Relaxed surfaces of MnCoB3 (Cmcm)

Miller indices refer to the conventional cell with roughly a = 2.9 Å, b = 17.5 Å, c = 3.0 Å. A slab's termination, or an adsorbate's site, needn't be the most stable one. Unless it was free, the lattice is the bulk crystal's, which may come from another functional.

A (131) slab (72 B, 24 Co and 24 Mn atoms), relaxed in r2SCAN:
120
Lattice="8.3926 0 0 1.0837 9.2912 0 0 0 24.9894" pbc="T T F"
B 3.672 2.07 7.202
B 7.868 2.07 7.202
B 3.707 8.425 7.243
B 7.904 8.425 7.243
B 2.581 5.608 7.367
B 6.777 5.608 7.367
B 2.594 0.769 7.541
B 6.79 0.769 7.541
Co 1.417 2.429 7.468
Co 5.613 2.429 7.468
Mn 1.535 9.278 7.498
Mn 5.731 9.278 7.498
Mn 4.657 6.464 7.638
Mn 8.853 6.464 7.638
B 2.583 7.263 7.673
B 6.779 7.263 7.673
Co 3.582 3.966 7.861
Co 7.779 3.966 7.861
B 1.473 4.411 7.853
B 5.67 4.411 7.853
B 1.588 1.3 9.096
B 5.784 1.3 9.096
B 1.577 7.737 9.132
B 5.774 7.737 9.132
Co 3.631 1.766 9.247
Co 7.827 1.766 9.247
B 4.695 4.944 9.281
B 8.892 4.944 9.281
Mn 3.658 8.552 9.502
Mn 7.854 8.552 9.502
Mn 2.59 5.771 9.634
Mn 6.787 5.771 9.634
B 0.494 0.068 9.768
B 4.691 0.068 9.768
Co 1.549 3.275 9.828
Co 5.745 3.275 9.828
B 3.629 3.698 9.942
B 7.826 3.698 9.942
B 4.709 6.578 9.879
B 8.905 6.578 9.879
B 3.647 0.622 11.09
B 7.843 0.622 11.09
Co 1.535 1.067 11.225
Co 5.732 1.067 11.225
B 3.651 7.043 11.164
B 7.847 7.043 11.164
B 2.589 4.231 11.274
B 6.785 4.231 11.274
Mn 1.55 7.856 11.456
Mn 5.746 7.856 11.456
Mn 4.677 5.056 11.57
Mn 8.874 5.056 11.57
B 3.648 8.676 11.747
B 7.844 8.676 11.747
Co 3.637 2.551 11.784
Co 7.833 2.551 11.784
B 1.526 2.981 11.927
B 5.722 2.981 11.927
B 2.589 5.867 11.857
B 6.786 5.867 11.857
B 1.526 6.339 13.133
B 5.723 6.339 13.133
B 2.59 9.225 13.062
B 6.786 9.225 13.062
Co 3.591 0.364 13.206
Co 7.788 0.364 13.206
B 0.467 3.53 13.242
B 4.664 3.53 13.242
Mn 3.634 7.15 13.419
Mn 7.831 7.15 13.419
Mn 2.566 4.35 13.533
Mn 6.762 4.35 13.533
B 1.527 7.975 13.716
B 5.723 7.975 13.716
Co 1.497 1.848 13.765
Co 5.693 1.848 13.765
B 4.661 5.163 13.826
B 8.857 5.163 13.826
B 3.581 2.293 13.9
B 7.777 2.293 13.9
B 4.682 8.508 15.048
B 8.879 8.508 15.048
B 3.603 5.629 15.11
B 7.799 5.629 15.11
B 2.538 2.847 15.221
B 6.734 2.847 15.221
Co 2.567 8.932 15.161
Co 6.763 8.932 15.161
Mn 1.525 6.435 15.356
Mn 5.722 6.435 15.356
Mn 0.457 3.654 15.488
Mn 4.654 3.654 15.488
Co 3.597 1.149 15.742
Co 7.794 1.149 15.742
B 3.617 7.262 15.708
B 7.813 7.262 15.708
B 1.444 1.615 15.893
B 5.641 1.615 15.893
B 2.538 4.469 15.857
B 6.734 4.469 15.857
B 2.642 7.795 17.136
B 6.839 7.795 17.136
Co 4.729 8.241 17.129
Co 8.926 8.241 17.129
B 1.533 4.943 17.316
B 5.729 4.943 17.316
B 0.438 2.146 17.448
B 4.634 2.146 17.448
Mn 3.655 5.742 17.351
Mn 7.851 5.742 17.351
Co 1.615 0.486 17.521
Co 5.811 0.486 17.521
Mn 2.581 2.928 17.492
Mn 6.777 2.928 17.492
B 1.534 6.598 17.623
B 5.731 6.598 17.623
B 4.604 3.782 17.746
B 8.801 3.782 17.746
B 3.557 0.845 17.788
B 7.753 0.845 17.788

A (111) slab (60 B, 20 Co and 20 Mn atoms), relaxed in r2SCAN with the first 34 atoms held:
100
Lattice="8.3926 0 0 -1.0311 8.807 0 0 0 24.2684" pbc="T T F"
B 0.505 6.09 10.674
B 4.701 6.09 10.674
Mn 2.604 6.963 10.778
Mn 6.8 6.963 10.778
B 0.504 7.814 10.878
B 4.701 7.814 10.878
B 1.543 2.551 11.307
B 5.739 2.551 11.307
Co 3.633 2.999 11.352
Co 7.829 2.999 11.352
Co 1.547 4.57 11.552
Co 5.744 4.57 11.552
B -0.559 5.018 11.596
B 3.637 5.018 11.596
B -0.552 8.562 12.025
B 3.645 8.562 12.025
Mn 2.576 0.606 12.125
Mn 6.773 0.606 12.125
B 0.479 1.479 12.229
B 4.675 1.479 12.229
B 2.587 5.842 12.758
B 6.783 5.842 12.758
Mn 0.489 6.715 12.862
Mn 4.685 6.715 12.862
B 2.586 7.566 12.962
B 6.782 7.566 12.962
B 3.624 2.304 13.39
B 7.82 2.304 13.39
Co 1.518 2.752 13.435
Co 5.714 2.752 13.435
Co 3.629 4.322 13.635
Co 7.825 4.322 13.635
B 1.522 4.77 13.68
B 5.719 4.77 13.68
B 1.607 3.065 7.219
B 5.803 3.065 7.219
Co 3.562 3.484 7.309
Co 7.759 3.484 7.309
B -0.546 5.435 7.469
B 3.65 5.435 7.469
Co 1.462 5.001 7.551
Co 5.658 5.001 7.551
B 0.553 0.243 7.909
B 4.75 0.243 7.909
B 0.504 1.908 7.871
B 4.7 1.908 7.871
Mn 2.564 1.131 7.998
Mn 6.76 1.131 7.998
B 2.588 6.383 8.443
B 6.784 6.383 8.443
Mn 0.453 7.2 8.65
Mn 4.65 7.2 8.65
B 2.581 8.077 8.653
B 6.777 8.077 8.653
B 3.674 2.744 9.187
B 7.87 2.744 9.187
Co 1.521 3.214 9.319
Co 5.717 3.214 9.319
Co -0.546 4.809 9.479
Co 3.65 4.809 9.479
B 1.575 5.282 9.526
B 5.771 5.282 9.526
B 1.554 8.794 9.901
B 5.75 8.794 9.901
Mn 0.487 0.856 10.084
Mn 4.683 0.856 10.084
B 2.599 1.711 10.157
B 6.795 1.711 10.157
B 1.508 8.316 14.093
B 5.704 8.316 14.093
Mn 0.463 0.343 14.154
Mn 4.66 0.343 14.154
B 2.546 1.23 14.325
B 6.742 1.23 14.325
B 0.44 5.61 14.826
B 4.636 5.61 14.826
Mn 2.56 6.49 14.866
Mn 6.756 6.49 14.866
B 0.431 7.35 15.048
B 4.627 7.35 15.048
Co 3.636 2.481 15.495
Co 7.832 2.481 15.495
B 1.541 2.054 15.585
B 5.738 2.054 15.585
Co 1.534 4.112 15.688
Co 5.731 4.112 15.688
B 3.612 4.511 15.864
B 7.809 4.511 15.864
Mn 2.569 0.093 16.249
Mn 6.765 0.093 16.249
B 0.448 0.981 16.328
B 4.644 0.981 16.328
B -0.592 8.11 16.4
B 3.604 8.11 16.4
B 2.523 5.409 16.85
B 6.719 5.409 16.85
Mn 0.452 6.222 16.927
Mn 4.648 6.222 16.927
B 2.485 7.036 17.075
B 6.682 7.036 17.075

A (151) slab (72 B, 24 Co and 24 Mn atoms), relaxed in r2SCAN:
120
Lattice="8.3926 0 0 3.1985 10.1928 0 0 0 24.615" pbc="T T F"
B 4.718 5.859 7.192
B 8.915 5.859 7.192
Co 1.492 4.12 7.48
Co 5.688 4.12 7.48
B 3.642 4.633 7.528
B 7.839 4.633 7.528
Mn 2.6 6.653 7.637
Mn 6.797 6.653 7.637
B 5.849 8.636 7.608
B 10.045 8.636 7.608
B 4.718 7.417 7.8
B 8.914 7.417 7.8
Mn 3.675 9.423 8.028
Mn 7.871 9.423 8.028
B 3.722 1.305 8.078
B 7.919 1.305 8.078
B 5.818 10.183 8.207
B 10.014 10.183 8.207
Co 1.468 1.649 8.408
Co 5.664 1.649 8.408
Co 3.648 3.11 8.935
Co 7.845 3.11 8.935
B 2.605 4.861 8.947
B 6.802 4.861 8.947
B 3.694 7.613 9.327
B 7.89 7.613 9.327
B 1.55 3.445 9.367
B 5.747 3.445 9.367
Mn 4.7 5.601 9.464
Mn 8.896 5.601 9.464
B 1.593 0.223 9.836
B 5.79 0.223 9.836
B 2.629 6.337 9.847
B 6.826 6.337 9.847
Mn 5.776 8.351 9.848
Mn 9.973 8.351 9.848
Co 3.634 0.675 10.045
Co 7.831 0.675 10.045
B 3.698 9.088 10.257
B 7.895 9.088 10.257
B 4.673 3.731 10.717
B 8.869 3.731 10.717
Co 1.544 1.984 10.943
Co 5.74 1.984 10.943
B 3.625 2.39 11.133
B 7.821 2.39 11.133
Mn 2.591 4.482 11.179
Mn 6.787 4.482 11.179
B 5.762 6.531 11.19
B 9.959 6.531 11.19
B 4.699 5.231 11.636
B 8.895 5.231 11.636
Mn 3.664 7.271 11.627
Mn 7.86 7.271 11.627
B 6.842 9.368 11.657
B 11.039 9.368 11.657
Co 4.721 9.763 11.904
Co 8.918 9.763 11.904
B 5.766 8.023 12.074
B 9.963 8.023 12.074
B 2.579 2.664 12.541
B 6.775 2.664 12.541
Co 3.624 0.924 12.711
Co 7.82 0.924 12.711
B 1.503 1.319 12.958
B 5.699 1.319 12.958
Mn 4.682 3.415 12.988
Mn 8.878 3.415 12.988
B 3.646 5.456 12.979
B 7.842 5.456 12.979
B 2.583 4.156 13.425
B 6.779 4.156 13.425
Mn 5.755 6.204 13.436
Mn 9.951 6.204 13.436
B 4.721 8.297 13.482
B 8.917 8.297 13.482
Co 6.801 8.703 13.672
Co 10.998 8.703 13.672
B 3.672 6.955 13.898
B 7.869 6.955 13.898
B 4.647 1.599 14.358
B 8.843 1.599 14.358
Co 4.711 10.012 14.57
Co 8.907 10.012 14.57
B 3.553 0.271 14.779
B 7.75 0.271 14.779
Mn 2.569 2.336 14.767
Mn 6.765 2.336 14.767
B 1.52 4.349 14.768
B 5.716 4.349 14.768
Mn 3.645 5.085 15.151
Mn 7.842 5.085 15.151
B 2.598 7.241 15.248
B 6.795 7.241 15.248
B 4.652 3.074 15.288
B 8.848 3.074 15.288
B 5.74 5.826 15.668
B 9.936 5.826 15.668
Co 4.697 7.576 15.68
Co 8.893 7.576 15.68
Co 6.878 9.038 16.207
Co 11.074 9.038 16.207
B 2.527 0.503 16.408
B 6.724 0.503 16.408
B 4.623 9.382 16.537
B 8.819 9.382 16.537
Mn 0.474 1.263 16.587
Mn 4.67 1.263 16.587
B 3.627 3.269 16.815
B 7.823 3.269 16.815
B 2.496 2.051 17.007
B 6.693 2.051 17.007
Mn 1.549 4.033 16.978
Mn 5.745 4.033 16.978
B 4.703 6.053 17.087
B 8.899 6.053 17.087
Co 2.657 6.567 17.135
Co 6.853 6.567 17.135
B 3.627 4.828 17.423
B 7.823 4.828 17.423

A (170) slab (36 B, 12 Co and 12 Mn atoms, net moment 1.7 μB), relaxed in r2SCAN:
60
Lattice="2.979 0 0 0 13.5559 0 0 0 24.7727" pbc="T T F"
B 2.234 0.088 7.319
B 2.234 5.873 7.331
B 0.745 9.826 7.347
B 0.745 0.771 7.65
Co 2.234 2.158 7.564
Mn 2.234 8.239 7.645
B 0.745 6.56 7.693
B 2.234 10.455 7.727
Mn 0.745 12.109 7.744
Co 0.745 4.507 7.771
B 2.234 3.636 9.018
B 0.745 7.627 9.186
B 2.234 11.512 9.256
Co 2.234 13.547 9.396
Co 0.745 2.244 9.589
Mn 2.234 5.959 9.564
Mn 0.745 9.879 9.598
B 0.745 4.268 9.78
B 2.234 8.175 9.891
B 0.745 12.162 10.002
B 2.234 1.353 10.9
B 0.745 5.366 11.127
B 2.234 9.297 11.22
Co 2.234 11.33 11.313
Mn 2.234 3.677 11.37
Mn 0.745 7.62 11.505
Co 0.745 13.507 11.525
B 0.745 1.99 11.632
B 2.234 5.932 11.802
B 0.745 9.932 11.926
B 2.234 12.657 12.847
B 0.745 3.101 12.97
B 2.234 7.042 13.141
Co 2.234 9.082 13.247
Mn 2.234 1.412 13.268
Mn 0.745 5.356 13.402
Co 0.745 11.259 13.46
B 2.234 3.667 13.645
B 0.745 13.292 13.553
B 0.745 7.679 13.873
B 2.234 10.427 14.771
B 0.745 0.857 14.882
B 2.234 4.764 14.993
Mn 0.745 3.074 15.209
Co 2.234 6.789 15.184
Mn 2.234 12.71 15.174
Co 0.745 9.041 15.377
B 0.745 11.076 15.517
B 2.234 1.406 15.586
B 0.745 5.396 15.755
Co 2.234 4.525 17.002
Mn 2.234 10.479 17.029
B 0.745 12.133 17.046
Mn 0.745 0.793 17.127
B 2.234 2.472 17.079
B 2.234 8.262 17.123
Co 0.745 6.874 17.209
B 0.745 3.159 17.442
B 2.234 12.763 17.426
B 0.745 8.945 17.453
